Relaxed crystal structures

Ti3SiB5 (Cmcm), relaxed in r2SCAN:
{"group": "Cmcm", "cell": {"a": 3.249, "b": 34.194, "c": 3.03}, "sites": [["Ti", "4c", 0, 0.4616, 0.25], ["Ti", "4c", 0, 0.615, 0.25], ["Ti", "4c", 0, 0.3103, 0.25], ["Si", "4c", 0, 0.231, 0.25], ["B", "4c", 0, 0.0127, 0.25], ["B", "4c", 0, 0.0638, 0.25], ["B", "4c", 0, 0.9108, 0.25], ["B", "4c", 0, 0.8593, 0.25], ["B", "4c", 0, 0.166, 0.25]]}

Ti8Re2Os7Si2 (I4/mmm), relaxed in r2SCAN:
{"group": "I4/mmm", "cell": {"a": 3.097, "c": 57.009}, "sites": [["Os", "2a", 0, 0, 0], ["Os", "4e", 0, 0, 0.0539], ["Os", "4e", 0, 0, 0.1078], ["Os", "4e", 0, 0, 0.1617], ["Re", "4e", 0, 0, 0.2171], ["Ti", "4e", 0, 0, 0.4731], ["Ti", "4e", 0, 0, 0.4192], ["Ti", "4e", 0, 0, 0.3653], ["Ti", "4e", 0, 0, 0.3117], ["Si", "4e", 0, 0, 0.2623]]}

Ti7V2Os8Si2 (I4/mmm), relaxed in r2SCAN:
{"group": "I4/mmm", "cell": {"a": 3.075, "c": 56.883}, "sites": [["Ti", "2a", 0, 0, 0], ["Ti", "4e", 0, 0, 0.0541], ["Ti", "4e", 0, 0, 0.1082], ["Ti", "4e", 0, 0, 0.1622], ["V", "4e", 0, 0, 0.2159], ["Os", "4e", 0, 0, 0.4729], ["Os", "4e", 0, 0, 0.4186], ["Os", "4e", 0, 0, 0.3643], ["Os", "4e", 0, 0, 0.3105], ["Si", "4e", 0, 0, 0.2617]]}

Ti8W2Os7Si2 (I4/mmm), relaxed in r2SCAN:
{"group": "I4/mmm", "cell": {"a": 3.103, "c": 57.532}, "sites": [["Os", "2a", 0, 0, 0], ["Os", "4e", 0, 0, 0.0533], ["Os", "4e", 0, 0, 0.1067], ["Os", "4e", 0, 0, 0.1601], ["W", "4e", 0, 0, 0.2157], ["Ti", "4e", 0, 0, 0.4733], ["Ti", "4e", 0, 0, 0.42], ["Ti", "4e", 0, 0, 0.3665], ["Ti", "4e", 0, 0, 0.3134], ["Si", "4e", 0, 0, 0.262]]}
